Relaxed point defects in Ba4In2Te2Se5 (P4/mbm)

Each is one defect in a periodic cell, named by the atoms that it adds and removes. Nearby atoms may have rearranged, and its site needn't be the most stable one. Unless it was free, the lattice is the bulk crystal's, which may come from another functional.

Mg in place of one In atom (Ba32In15MgSe40Te16, charge -1), relaxed in r2SCAN+rVV10:
104
Lattice="8.6053 8.6053 -11.3377 8.6053 -8.6053 -11.3377 -8.6053 8.6053 -11.3377" pbc="T T T"
Te 10.17 5.871 -28.351
Te 5.86 7.034 -28.347
In 8.604 4.302 -26.601
In 4.293 8.599 -26.59
Ba 4.299 4.301 -25.944
Se 9.972 2.926 -24.939
Se 7.238 5.679 -24.937
Se 2.918 7.221 -24.929
Se 5.641 9.945 -24.887
Ba 11.578 1.332 -22.683
Ba 7.273 2.973 -22.682
Se 4.309 4.309 -22.686
Se 12.902 4.296 -22.687
Ba 9.939 5.632 -22.682
Ba 5.633 7.273 -22.682
Ba 2.97 9.935 -22.683
Ba 1.33 14.24 -22.682
Ba 2.955 1.347 -22.648
Ba 1.316 5.618 -22.648
Se 14.248 1.34 -20.46
Se 2.964 7.264 -20.457
Se 2.934 -1.375 -20.43
Se 11.524 -1.386 -20.431
Se 5.676 1.369 -20.432
Se 1.357 2.945 -20.424
Se 9.983 2.936 -20.429
Se -1.356 5.66 -20.422
Se 7.23 5.672 -20.427
Se 5.687 9.99 -20.433
Se 1.368 11.531 -20.429
Se -1.366 14.286 -20.427
Ba 8.603 0 -19.419
Ba 0.002 0.068 -19.408
Ba 4.236 4.301 -19.408
Ba 0 8.537 -19.408
In 4.303 0 -18.767
In 12.899 -0.011 -18.765
Mg 0.003 4.302 -18.806
In 8.608 4.304 -18.768
In 4.315 8.616 -18.764
In 0.002 12.909 -18.768
Te 10.17 -2.742 -17.017
Te 5.874 -1.567 -17.013
Te 2.737 1.561 -17.014
Te 11.334 1.556 -17.012
Te -1.581 2.722 -17.047
Te 7.033 2.742 -17.016
Te 1.584 5.881 -17.046
Te 10.179 5.863 -17.012
Te -2.737 7.045 -17.01
Te 5.878 7.05 -17.01
Te 2.745 10.177 -17.011
Te -1.564 11.34 -17.015
In 0 4.302 -15.364
In 8.604 -4.303 -15.257
In 4.301 0.001 -15.258
In 8.604 4.302 -15.263
In -4.305 8.606 -15.258
In 4.309 8.613 -15.253
Ba 4.304 -4.3 -14.607
Ba -0.031 0.036 -14.637
Ba 8.602 -0.004 -14.606
Ba -4.267 4.273 -14.637
Ba 4.265 4.333 -14.637
Ba 0.029 8.569 -14.637
Se 9.977 -5.677 -13.599
Se 7.233 -2.931 -13.597
Se 2.922 -1.37 -13.599
Se 5.671 1.382 -13.601
Se 1.355 2.946 -13.625
Se 9.98 2.934 -13.602
Se -1.355 5.658 -13.624
Se 7.229 5.67 -13.6
Se -5.672 7.224 -13.599
Se -2.923 9.976 -13.601
Se 5.686 9.99 -13.594
Se 2.964 7.266 -13.548
Se 0.001 0.004 -11.351
Ba 2.971 1.332 -11.374
Ba -1.324 2.978 -11.365
Se -4.299 4.304 -11.351
Se 4.299 4.301 -11.351
Ba 1.324 5.627 -11.365
Ba -2.97 7.273 -11.373
Se -0.001 8.602 -11.351
Ba 7.29 -5.618 -11.311
Ba 5.651 -1.349 -11.309
Se 8.611 0.006 -11.349
Ba 7.276 2.97 -11.344
Ba 5.635 7.275 -11.345
Se 8.599 8.599 -11.349
Se 2.93 -1.371 -9.092
Se 5.672 1.373 -9.094
Se 1.372 2.931 -9.106
Se -1.371 5.676 -9.103
Ba 4.373 -4.303 -8.071
Ba 0.005 0.002 -8.081
Ba -4.301 4.306 -8.081
Ba 4.303 4.298 -8.081
In 4.306 -0.002 -7.429
In 0.002 4.304 -7.439
Te 2.732 1.567 -5.678
Te -1.563 2.743 -5.681
Ba 0.002 0.002 -3.269

Cu in place of one In atom (Ba16CuIn7Se20Te8, charge -2), loosely relaxed in r2SCAN+rVV10:
52
Lattice="-8.6053 -8.6053 0 8.6053 -8.6053 0 0 -8.6053 11.3377" pbc="T T T"
Ba 1.324 -11.586 0.018
Ba -1.317 -5.616 0.036
Ba 1.342 -2.963 0.016
Ba -1.303 -14.216 0.051
Ba -2.942 -9.957 0.083
Ba -5.65 -7.248 0.087
Se -2.968 -15.893 2.187
Se 2.974 -9.94 2.181
Se 1.337 -14.222 2.264
Se -1.313 -11.567 2.257
Se 7.23 -11.506 2.269
Se -5.684 -9.996 2.299
Se -2.913 -7.227 2.296
Se 1.401 -5.67 2.275
Ba -0.009 -17.04 3.297
Ba -4.112 -12.932 3.294
Ba 4.175 -12.906 3.273
Ba 0.013 -8.744 3.27
Cu 0.472 -12.435 3.543
In -4.297 -8.61 3.933
In 4.304 -8.614 3.919
In 0.014 -4.283 3.909
Te 1.559 -11.341 5.587
Te 1.571 -19.942 5.686
Te 2.739 -15.627 5.668
Te -1.669 -14.585 5.703
Te -2.719 -10.173 5.68
Te 5.851 -10.176 5.693
Te 2.735 -7.049 5.677
Te -1.547 -5.86 5.672
In -0.034 -12.953 7.194
In 0.012 -21.512 7.437
In 4.309 -17.196 7.423
In -4.291 -17.184 7.457
Ba -0.078 -17.129 8.063
Ba -4.231 -12.973 8.061
Ba 4.244 -12.864 8.052
Ba 0.033 -8.656 8.051
Se 1.347 -14.229 9.041
Se -1.317 -11.579 9.038
Se -1.379 -20.139 9.083
Se 2.926 -18.578 9.063
Se 5.692 -15.818 9.082
Se -7.223 -14.293 9.092
Se 2.941 -9.953 9.132
Se -2.992 -15.888 9.248
Ba 5.654 -18.553 11.291
Se 0.014 -17.185 11.324
Ba 2.958 -15.859 11.292
Se -4.281 -12.894 11.326
Se 4.301 -12.912 11.335
Se -0.002 -8.61 11.335

Cu in place of one In atom (Ba16CuIn7Se20Te8, atomic moments summing to 1.4 μB), relaxed in r2SCAN+rVV10:
52
Lattice="-8.6053 -8.6053 0 8.6053 -8.6053 0 0 -8.6053 11.3377" pbc="T T T"
Se 0.008 -17.21 0.013
Se 4.293 -12.918 0.019
Ba -2.961 -9.95 0.033
Ba 5.643 -9.944 0.001
Se -0.009 -8.605 0.015
Ba -5.645 -7.261 0.031
Ba 2.969 -7.271 0.004
Ba -1.33 -5.636 0.03
Se 4.294 -4.298 0.007
Ba 1.326 -2.98 0.022
Se -2.935 -15.865 2.222
Se 1.243 -14.124 2.244
Se -1.255 -11.643 2.241
Se 2.952 -9.976 2.223
Se 7.226 -11.526 2.269
Se -5.667 -9.982 2.262
Se -2.935 -7.252 2.272
Se 1.377 -5.676 2.27
Ba 0.013 -17.163 3.279
Ba -4.242 -12.918 3.275
Ba 4.264 -12.906 3.295
Ba 0.024 -8.664 3.29
Cu 0.046 -12.82 3.816
In -4.3 -8.622 3.942
In 4.312 -8.615 3.904
In 0.001 -4.299 3.921
Te -1.398 -14.341 5.448
Te 1.495 -11.472 5.544
Te 1.563 -19.951 5.684
Te -2.743 -18.764 5.685
Te -5.854 -15.649 5.659
Te 2.726 -15.643 5.67
Te -2.726 -10.191 5.683
Te -1.566 -5.876 5.669
In -0.009 -21.523 7.429
In -4.312 -17.203 7.438
In 4.302 -17.207 7.418
In 0.001 -12.933 7.402
Ba -0.012 -17.207 8.071
Ba -4.322 -12.902 8.069
Ba 4.271 -12.903 8.072
Ba -0.012 -8.619 8.076
Se -1.387 -20.139 9.078
Se 2.932 -18.57 9.086
Se -2.925 -15.801 9.069
Se 5.668 -15.837 9.085
Se -7.235 -14.294 9.087
Se 1.355 -14.288 9.102
Se -1.376 -11.569 9.083
Se 2.918 -9.965 9.097
Ba -1.337 -22.84 11.324
Ba 1.323 -20.178 11.331

Cu in place of one In atom (Ba16CuIn7Se20Te8, charge +2), relaxed in r2SCAN+rVV10:
52
Lattice="-8.6053 -8.6053 0 8.6053 -8.6053 0 0 -8.6053 11.3377" pbc="T T T"
Se 0.014 -17.197 0.025
Se -4.318 -12.902 0.022
Se 4.283 -12.93 0.034
Ba -2.978 -9.947 0.006
Ba 5.634 -9.933 0.034
Se -0.017 -8.619 0.036
Ba 2.979 -7.282 0.036
Ba -1.326 -5.65 0.044
Ba 1.317 -2.979 0.036
Se 1.265 -14.087 2.187
Se -1.237 -11.633 2.211
Se -5.651 -9.993 2.246
Se 2.952 -10.007 2.247
Se -2.889 -15.852 2.251
Se 7.228 -11.518 2.281
Se -2.925 -7.276 2.256
Se 1.367 -5.677 2.264
Ba 0.047 -17.194 3.299
Ba -4.285 -12.914 3.287
Ba 4.32 -12.932 3.322
Ba 0.028 -8.63 3.318
Cu 0.086 -12.777 3.733
In -4.287 -8.636 3.934
In 4.33 -8.626 3.896
In -0.001 -4.302 3.929
Te -1.297 -14.206 5.367
Te 1.441 -11.575 5.527
Te 2.754 -7.054 5.645
Te 1.565 -19.949 5.685
Te -2.744 -18.763 5.693
Te 2.72 -15.657 5.652
Te 7.027 -14.482 5.669
Te -2.721 -10.188 5.693
In -0.019 -21.522 7.421
In -4.322 -17.199 7.44
In 4.29 -17.196 7.424
In -0.022 -12.953 7.509
Ba -4.373 -12.871 8.049
Ba -0.001 -17.249 8.071
Ba 4.29 -12.922 8.077
Ba -0.058 -8.584 8.069
Se -2.914 -15.762 9.024
Se -1.384 -20.148 9.092
Se 2.931 -18.554 9.104
Se 5.646 -15.828 9.102
Se -7.247 -14.296 9.078
Se 1.357 -14.32 9.135
Se -1.412 -11.567 9.124
Se 2.871 -9.977 9.059
Ba -1.346 -22.832 11.313
Ba 1.326 -20.167 11.314
Ba -5.637 -15.885 11.33

Cu in place of one In atom (Ba16CuIn7Se20Te8, charge -4), relaxed in r2SCAN+rVV10:
52
Lattice="-8.6053 -8.6053 0 8.6053 -8.6053 0 0 -8.6053 11.3377" pbc="T T T"
Ba -2.939 -9.977 0.016
Se -0.027 -8.596 0.008
Ba -5.658 -7.259 0.019
Ba 2.952 -7.272 0.024
Se -4.289 -4.341 0.003
Ba 1.334 -2.983 0.006
Ba 1.254 -11.659 0.141
Ba -1.312 -5.619 0.064
Se -2.935 -15.875 2.199
Se 1.301 -14.256 2.188
Se -1.328 -11.621 2.188
Se 7.213 -11.535 2.211
Se -5.649 -9.97 2.23
Se -2.943 -7.262 2.231
Se 2.967 -9.957 2.252
Se 1.385 -5.678 2.25
Ba 0.067 -17.05 3.259
Ba -4.107 -12.872 3.259
Ba 4.19 -12.947 3.261
Ba -0.018 -8.736 3.269
Cu -0.014 -12.948 3.773
In 4.334 -8.606 3.924
In -4.271 -8.61 3.962
In 0.164 -4.108 4.016
Te -1.533 -14.468 5.518
Te 1.51 -11.413 5.497
Te 2.746 -15.519 5.557
Te -2.587 -10.206 5.562
Te -2.705 -18.771 5.677
Te -5.839 -15.625 5.662
Te 7.017 -14.536 5.746
Te 1.94 -19.587 5.953
In -0.001 -12.938 7.237
In 0.104 -21.436 7.271
In 4.004 -17.53 7.375
In -4.288 -17.198 7.432
Ba 4.279 -13.007 7.992
Ba -0.094 -8.638 7.991
Ba 0.048 -17.191 8.11
Ba -4.282 -12.859 8.107
Se -1.36 -20.174 9.008
Se 5.531 -15.984 9.034
Se -7.245 -14.283 9.021
Se -2.928 -15.838 9.124
Se 1.334 -14.257 9.066
Se -1.33 -11.601 9.054
Se 2.938 -9.976 9.078
Se 2.903 -18.596 9.527
Ba -1.353 -22.886 11.257
Ba 5.643 -18.563 11.319
Se 4.298 -12.922 11.274
Se 0.004 -8.627 11.27

Cu in place of one In atom (Ba16CuIn7Se20Te8, charge -1, atomic moments summing to 0.7 μB), relaxed in r2SCAN+rVV10:
52
Lattice="-8.6053 -8.6053 0 8.6053 -8.6053 0 0 -8.6053 11.3377" pbc="T T T"
Ba -1.315 -14.226 0.044
Se 4.298 -12.91 0.006
Ba 1.308 -11.593 0.045
Ba -1.334 -5.633 0.028
Ba 1.333 -2.978 0.024
Ba -2.942 -9.945 0.054
Ba -5.653 -7.26 0.057
Se -2.948 -15.882 2.214
Se -1.314 -11.566 2.246
Se 2.951 -9.956 2.215
Se 1.302 -14.233 2.252
Se 7.216 -11.53 2.27
Se -5.668 -9.994 2.273
Se -2.937 -7.234 2.28
Se 1.387 -5.672 2.275
Ba 0.027 -17.131 3.257
Ba -4.171 -12.905 3.265
Ba 4.189 -12.913 3.283
Ba -0.005 -8.704 3.27
Cu 0.031 -12.867 3.763
In -4.302 -8.618 3.939
In 4.304 -8.613 3.914
In 0 -4.297 3.915
Te -1.379 -14.392 5.457
Te 1.428 -11.401 5.514
Te 1.559 -19.949 5.686
Te -5.841 -15.631 5.666
Te 2.733 -15.642 5.679
Te -2.742 -10.189 5.694
Te 5.849 -10.171 5.686
Te -1.56 -5.874 5.672
In -0.004 -21.526 7.436
In -4.31 -17.202 7.441
In 4.303 -17.202 7.436
In 0.003 -12.914 7.356
Ba -0.012 -17.186 8.063
Ba -4.307 -12.91 8.077
Ba 4.27 -12.893 8.075
Ba 0.002 -8.644 8.061
Se -1.378 -20.141 9.086
Se 2.927 -18.573 9.1
Se -2.918 -15.806 9.072
Se 5.68 -15.832 9.101
Se -7.235 -14.296 9.094
Se 1.359 -14.262 9.086
Se -1.369 -11.581 9.083
Se 2.931 -9.962 9.109
Ba 5.642 -18.553 11.333
Se 0.007 -17.194 11.326
Ba 2.966 -15.867 11.334
Se 4.299 -12.907 11.335
Se -0.003 -8.626 11.327

Cu in place of one In atom (Ba16CuIn7Se20Te8, charge +1, atomic moments summing to 0.7 μB), loosely relaxed in r2SCAN+rVV10:
52
Lattice="-8.6053 -8.6053 0 8.6053 -8.6053 0 0 -8.6053 11.3377" pbc="T T T"
Se 4.293 -12.931 0.023
Ba 5.641 -9.939 0.026
Se -8.59 -8.604 0.016
Se -0.009 -8.622 0.027
Ba -5.634 -7.279 0
Ba 2.981 -7.281 0.028
Ba -1.326 -5.651 0.035
Se 4.295 -4.301 0.008
Ba 1.331 -2.98 0.022
Se 1.29 -14.129 2.198
Se -1.268 -11.601 2.183
Se -5.66 -9.979 2.249
Se -2.912 -15.847 2.25
Se 7.238 -11.529 2.265
Se 2.951 -9.995 2.25
Se -2.932 -7.266 2.257
Se 1.378 -5.675 2.266
Ba 0.037 -17.186 3.277
Ba -4.275 -12.9 3.27
Ba 4.312 -12.926 3.305
Ba 0.021 -8.63 3.304
Cu 0.054 -12.773 3.693
In -4.295 -8.625 3.936
In 4.323 -8.617 3.905
In 0.004 -4.302 3.922
Te -1.312 -14.21 5.349
Te 1.432 -11.559 5.489
Te -2.732 -18.766 5.681
Te 2.728 -15.655 5.669
Te -7.034 -11.35 5.682
Te -2.724 -10.188 5.682
Te 2.754 -7.051 5.651
Te -1.567 -5.882 5.666
In -0.007 -21.532 7.423
In -4.308 -17.209 7.428
In 4.301 -17.21 7.422
In -0.012 -12.949 7.473
Ba 0.012 -17.258 8.076
Ba -4.353 -12.888 8.059
Ba 4.294 -12.935 8.074
Ba -0.036 -8.599 8.076
Se -2.897 -15.78 9.011
Se 2.891 -9.994 9.039
Se -1.383 -20.155 9.08
Se 2.943 -18.572 9.105
Se 5.662 -15.847 9.1
Se -7.235 -14.301 9.085
Se 1.357 -14.321 9.117
Se -1.393 -11.571 9.107
Ba -1.334 -22.843 11.318
Ba 1.329 -20.183 11.325
Ba -2.98 -18.551 11.334

Ni in place of one In atom (Ba16In7NiSe20Te8, charge -1, atomic moments summing to 1.7 μB), loosely relaxed in r2SCAN+rVV10:
52
Lattice="-8.6053 -8.6053 0 8.6053 -8.6053 0 0 -8.6053 11.3377" pbc="T T T"
Ba -1.32 -14.235 0.025
Ba 1.319 -11.595 0.024
Ba -2.968 -9.941 0.043
Se -0.003 -8.606 0.003
Ba -1.33 -5.636 0.031
Se -4.296 -4.302 -0.001
Ba 1.329 -2.978 0.025
Ba -5.664 -7.236 0.091
Se -2.957 -15.879 2.21
Se -1.309 -11.612 2.23
Se 2.959 -9.962 2.21
Se 1.255 -14.157 2.306
Se 7.223 -11.525 2.273
Se -5.677 -9.989 2.278
Se -2.929 -7.245 2.284
Se 1.382 -5.681 2.277
Ba 0.011 -17.115 3.275
Ba -4.201 -12.92 3.276
Ba 4.211 -12.915 3.281
Ba 0.019 -8.705 3.284
Ni -0.003 -12.782 3.803
In -4.299 -8.624 3.943
In 4.308 -8.619 3.918
In 0.001 -4.298 3.919
Te -1.426 -14.38 5.419
Te 1.55 -11.454 5.531
Te 1.563 -19.953 5.688
Te -2.74 -18.767 5.692
Te -5.857 -15.65 5.669
Te 2.73 -15.648 5.673
Te -2.729 -10.191 5.687
Te -1.56 -5.875 5.673
In 0.005 -12.939 7.321
In -0.005 -21.525 7.437
In -4.307 -17.203 7.445
In 4.304 -17.203 7.424
Ba -0.024 -17.182 8.059
Ba -4.287 -12.92 8.062
Ba 4.25 -12.885 8.057
Ba 0.011 -8.641 8.066
Se -1.387 -20.139 9.081
Se 2.93 -18.577 9.085
Se -2.929 -15.813 9.094
Se 5.68 -15.83 9.085
Se -7.228 -14.294 9.093
Se 1.345 -14.269 9.087
Se -1.342 -11.58 9.061
Se 2.93 -9.952 9.124
Ba 5.648 -18.557 11.321
Ba 2.963 -15.873 11.329
Se 4.295 -12.909 11.334
Se 0.001 -8.617 11.335

Ni in place of one In atom (Ba16In7NiSe20Te8, charge +1, atomic moments summing to 1.6 μB), relaxed in r2SCAN+rVV10:
52
Lattice="-8.6053 -8.6053 0 8.6053 -8.6053 0 0 -8.6053 11.3377" pbc="T T T"
Se 0.014 -17.199 0.025
Ba -1.332 -14.229 0.019
Se -4.295 -12.895 0.023
Se 4.288 -12.923 0.027
Ba 1.32 -11.579 0.012
Ba -2.958 -9.942 0.023
Ba 5.633 -9.931 0.022
Se -0.009 -8.617 0.025
Ba -5.634 -7.27 0.009
Ba 2.975 -7.273 0.02
Ba -1.325 -5.636 0.012
Ba 1.335 -2.973 0.008
Se -2.931 -15.854 2.248
Se 1.306 -14.189 2.317
Se -1.277 -11.607 2.339
Se 7.241 -11.535 2.257
Se -5.663 -9.974 2.251
Se 2.936 -9.987 2.256
Se -2.935 -7.251 2.257
Se 1.37 -5.659 2.26
Ba 0.009 -17.224 3.299
Ba -4.304 -12.911 3.296
Ba 4.334 -12.904 3.312
Ba 0.021 -8.588 3.307
Ni 0.029 -12.901 3.71
In -4.303 -8.612 3.942
In 4.309 -8.615 3.912
In 0.001 -4.297 3.935
Te -1.359 -14.267 5.359
Te 1.375 -11.53 5.386
Te 1.566 -19.946 5.693
Te -2.742 -18.779 5.681
Te -5.861 -15.638 5.657
Te 2.731 -15.646 5.682
Te -2.741 -10.174 5.694
Te -1.565 -5.877 5.682
In -0.005 -21.523 7.437
In -4.312 -17.202 7.418
In 4.299 -17.202 7.436
In -0.007 -12.919 7.426
Ba 0.012 -17.243 8.068
Ba -4.346 -12.883 8.06
Ba 4.309 -12.925 8.075
Ba -0.033 -8.588 8.07
Se -2.897 -15.783 9.002
Se 2.896 -9.987 9.03
Se -1.375 -20.152 9.104
Se 2.936 -18.571 9.117
Se 5.671 -15.837 9.116
Se -7.239 -14.286 9.109
Se 1.362 -14.295 9.08
Se -1.385 -11.555 9.081

Ni in place of one In atom (Ba16In7NiSe20Te8, charge +3, atomic moments summing to 1.6 μB), relaxed in r2SCAN+rVV10:
52
Lattice="-8.6053 -8.6053 0 8.6053 -8.6053 0 0 -8.6053 11.3377" pbc="T T T"
Se 0.013 -17.187 0.035
Ba -1.324 -14.237 0.011
Se -4.295 -12.897 0.026
Se 4.282 -12.923 0.039
Ba 1.327 -11.58 0.004
Ba -2.965 -9.927 0.023
Ba 5.623 -9.922 0.034
Se -0.005 -8.621 0.031
Ba -5.634 -7.271 0.003
Ba 2.997 -7.299 0.016
Ba -1.323 -5.627 0.013
Ba 1.317 -2.965 0.008
Se -5.654 -9.986 2.242
Se -2.911 -7.266 2.242
Se 1.385 -5.658 2.227
Se -2.899 -15.844 2.252
Se 1.302 -14.166 2.316
Se -1.281 -11.594 2.342
Se 7.245 -11.523 2.259
Se 2.934 -10.013 2.258
Ba 0.026 -17.233 3.331
Ba -4.307 -12.917 3.333
Ba 4.355 -12.914 3.342
Ba 0.041 -8.583 3.344
Ni 0.021 -12.885 3.682
In -4.28 -8.628 3.927
In 4.325 -8.624 3.892
In 0.016 -4.297 3.925
Te -1.318 -14.243 5.336
Te 1.354 -11.584 5.381
Te 2.746 -7.047 5.641
Te 1.558 -19.944 5.698
Te -2.743 -18.768 5.685
Te 2.745 -15.646 5.659
Te -2.742 -10.178 5.702
Te -1.56 -5.87 5.67
In -0.016 -21.521 7.441
In -4.323 -17.195 7.429
In 4.286 -17.191 7.442
In -0.018 -12.932 7.468
Ba -0.006 -17.245 8.033
Ba -4.364 -12.871 8.038
Ba 4.299 -12.924 8.031
Ba -0.049 -8.576 8.047
Se -2.914 -15.776 9.026
Se 2.872 -9.987 9.035
Se -1.39 -20.159 9.136
Se 2.914 -18.56 9.119
Se 5.665 -15.82 9.111
Se -7.244 -14.287 9.108
Se 1.368 -14.321 9.094
Se -1.401 -11.548 9.098

Ni in place of one In atom (Ba16In7NiSe20Te8, charge -3), relaxed in r2SCAN+rVV10:
52
Lattice="-8.6053 -8.6053 0 8.6053 -8.6053 0 0 -8.6053 11.3377" pbc="T T T"
Ba -1.281 -14.24 0.047
Ba 1.342 -11.63 0.038
Ba 1.332 -2.969 0.042
Ba -5.63 -7.269 0.091
Ba -1.335 -5.633 0.051
Ba -2.913 -9.992 0.154
Se 2.986 -9.923 2.134
Se 5.615 -7.3 2.132
Se 1.315 -14.214 2.163
Se 7.204 -11.504 2.284
Se -5.678 -9.992 2.317
Se -2.922 -7.239 2.33
Se 1.387 -5.682 2.255
Se -1.294 -11.607 2.403
Ba 0.029 -16.946 3.253
Ba -4.104 -12.941 3.269
Ba 4.045 -12.925 3.26
Ba 0.04 -8.798 3.273
In 4.289 -8.594 3.9
In 0.002 -4.292 3.897
In -4.219 -8.705 4.007
Ni -0.723 -12.204 4.78
Te -1.749 -14.491 5.562
Te 1.582 -11.155 5.57
Te -2.529 -10.387 5.638
Te 1.555 -19.949 5.687
Te -2.763 -18.746 5.686
Te -5.873 -15.637 5.673
Te 2.74 -15.643 5.654
Te -1.549 -5.87 5.674
In -0.064 -12.844 7.173
In 0.009 -21.533 7.445
In 4.413 -17.304 7.355
In -4.322 -17.188 7.463
Ba -0.044 -17.137 8.034
Ba 4.221 -12.872 8.034
Ba -4.218 -12.962 8.051
Ba 0.047 -8.699 8.053
Se 1.298 -14.208 8.97
Se -1.377 -20.146 9.09
Se 2.913 -18.568 9.052
Se 5.68 -15.823 9.068
Se -7.201 -14.316 9.076
Se -1.329 -11.589 9.113
Se -5.621 -18.561 9.191
Se -2.946 -15.88 9.189
Ba 2.948 -15.86 11.236
Ba 5.643 -18.547 11.294
Se 0.016 -17.205 11.299
Se -4.271 -12.904 11.318
Se 4.299 -12.925 11.3
Se 0.003 -8.635 11.318

Ni in place of one In atom (Ba16In7NiSe20Te8, charge -2, atomic moments summing to 0.9 μB), loosely relaxed in r2SCAN+rVV10:
52
Lattice="-8.6053 -8.6053 0 8.6053 -8.6053 0 0 -8.6053 11.3377" pbc="T T T"
Ba -1.308 -14.225 0.038
Ba 1.317 -11.595 0.032
Ba -1.323 -5.631 0.033
Ba 1.331 -2.981 0.029
Ba -2.938 -9.958 0.081
Ba -5.658 -7.249 0.093
Se -2.96 -15.898 2.187
Se 1.272 -14.188 2.241
Se -1.279 -11.609 2.224
Se 2.976 -9.945 2.182
Se 7.216 -11.521 2.272
Se -5.673 -10.002 2.288
Se -2.922 -7.232 2.294
Se 1.4 -5.685 2.276
Ba 0.016 -17.048 3.259
Ba -4.086 -12.923 3.265
Ba 4.128 -12.904 3.269
Ba 0.015 -8.792 3.26
Ni -0.001 -12.89 3.783
In -4.296 -8.623 3.937
In 4.307 -8.616 3.919
In 0.008 -4.299 3.904
Te -1.497 -14.447 5.51
Te 1.519 -11.385 5.524
Te 1.564 -19.954 5.683
Te -5.847 -15.644 5.672
Te 2.735 -15.637 5.662
Te -2.731 -10.197 5.683
Te 5.854 -10.177 5.689
Te -1.549 -5.873 5.668
In 0.013 -12.927 7.253
In 0.002 -21.525 7.434
In -4.303 -17.204 7.449
In 4.307 -17.199 7.42
Ba -0.051 -17.147 8.034
Ba -4.255 -12.952 8.047
Ba 4.237 -12.86 8.045
Ba 0.041 -8.671 8.04
Se -1.383 -20.135 9.074
Se 2.927 -18.581 9.068
Se -2.946 -15.842 9.145
Se 5.69 -15.826 9.073
Se -7.221 -14.297 9.087
Se 1.354 -14.254 9.062
Se -1.337 -11.587 9.05
Se 2.949 -9.946 9.154
Ba 5.654 -18.559 11.302
Se 0.012 -17.19 11.306
Ba 2.965 -15.867 11.305
Se -4.285 -12.903 11.318
Se 4.293 -12.915 11.317
Se -0.002 -8.628 11.313

Ni in place of one In atom (Ba16In7NiSe20Te8, atomic moments summing to 2.3 μB), loosely relaxed in r2SCAN+rVV10:
52
Lattice="-8.6053 -8.6053 0 8.6053 -8.6053 0 0 -8.6053 11.3377" pbc="T T T"
Se 0.012 -17.201 0.016
Ba -1.335 -14.238 0.023
Se -4.295 -12.895 0.014
Se 4.297 -12.914 0.016
Ba 1.334 -11.572 0.019
Se -0.006 -8.61 0.015
Ba -5.637 -7.259 0.042
Ba -1.328 -5.632 0.01
Ba 1.336 -2.968 0.008
Ba -2.952 -9.942 0.052
Se -2.952 -15.873 2.213
Se 2.958 -9.96 2.209
Se 1.287 -14.183 2.349
Se 7.238 -11.531 2.251
Se -5.665 -9.976 2.263
Se -2.93 -7.246 2.268
Se 1.374 -5.663 2.256
Se -1.273 -11.625 2.355
Ba 0.001 -17.195 3.283
Ba -4.275 -12.921 3.281
Ba 4.3 -12.893 3.287
Ba 0.029 -8.621 3.285
Ni -0.002 -12.923 3.785
In -4.301 -8.611 3.944
In 4.305 -8.613 3.909
In 0.003 -4.294 3.92
Te -1.453 -14.38 5.414
Te 1.448 -11.467 5.405
Te 1.562 -19.948 5.69
Te 2.736 -15.642 5.686
Te -2.739 -10.175 5.696
Te 5.857 -10.169 5.683
Te 2.744 -7.043 5.666
Te -1.558 -5.868 5.678
In -0.001 -12.92 7.32
In -0.002 -21.52 7.444
In -4.31 -17.203 7.434
In 4.302 -17.201 7.434
Ba -0.007 -17.212 8.077
Ba -4.315 -12.901 8.077
Ba 4.292 -12.906 8.082
Ba -0.013 -8.605 8.083
Se -1.354 -11.57 9.047
Se -1.375 -20.146 9.108
Se 2.932 -18.571 9.101
Se -2.923 -15.814 9.071
Se 5.675 -15.831 9.104
Se -7.235 -14.283 9.115
Se 1.346 -14.268 9.053
Se 2.913 -9.971 9.077
Ba 5.649 -18.55 11.322
Ba 2.961 -15.862 11.322

Ni in place of one In atom (Ba16In7NiSe20Te8, charge +2, atomic moments summing to 0.9 μB), relaxed in r2SCAN+rVV10:
52
Lattice="-8.6053 -8.6053 0 8.6053 -8.6053 0 0 -8.6053 11.3377" pbc="T T T"
Se 0.005 -17.193 0.032
Ba -1.339 -14.224 0.012
Se -4.31 -12.899 0.03
Se 4.272 -12.926 0.036
Ba 1.308 -11.579 0.009
Ba -2.97 -9.942 0.02
Ba 5.613 -9.929 0.022
Se -0.019 -8.622 0.032
Ba -5.644 -7.269 0.005
Ba 2.969 -7.285 0.023
Ba -1.331 -5.638 0.01
Ba 1.308 -2.982 0.011
Se -2.915 -15.861 2.241
Se -5.667 -9.991 2.241
Se 1.292 -14.165 2.324
Se 7.227 -11.53 2.266
Se 2.932 -10.006 2.252
Se -2.93 -7.264 2.25
Se 1.352 -5.665 2.255
Se -1.289 -11.612 2.364
Ba 0.013 -17.231 3.325
Ba -4.324 -12.93 3.316
Ba 4.334 -12.913 3.334
Ba 0.024 -8.59 3.33
Ni 0.02 -12.89 3.718
In -4.302 -8.627 3.932
In 4.314 -8.627 3.898
In -0.013 -4.302 3.938
Te -1.362 -14.255 5.35
Te 1.368 -11.55 5.396
Te 2.738 -7.046 5.643
Te 1.554 -19.95 5.694
Te -2.749 -18.768 5.688
Te 2.724 -15.653 5.673
Te 7.017 -14.485 5.678
Te -2.75 -10.173 5.703
In -0.025 -21.524 7.433
In -4.334 -17.199 7.428
In 4.276 -17.195 7.445
In -0.025 -12.926 7.44
Ba -4.373 -12.875 8.047
Ba -0.012 -17.247 8.053
Ba 4.297 -12.915 8.059
Ba -0.063 -8.579 8.05
Se -2.924 -15.776 9.017
Se 2.86 -9.981 9.04
Se -1.383 -20.152 9.114
Se 2.906 -18.568 9.118
Se 5.65 -15.821 9.12
Se -7.253 -14.291 9.098
Se 1.358 -14.307 9.071
Se -1.411 -11.555 9.085
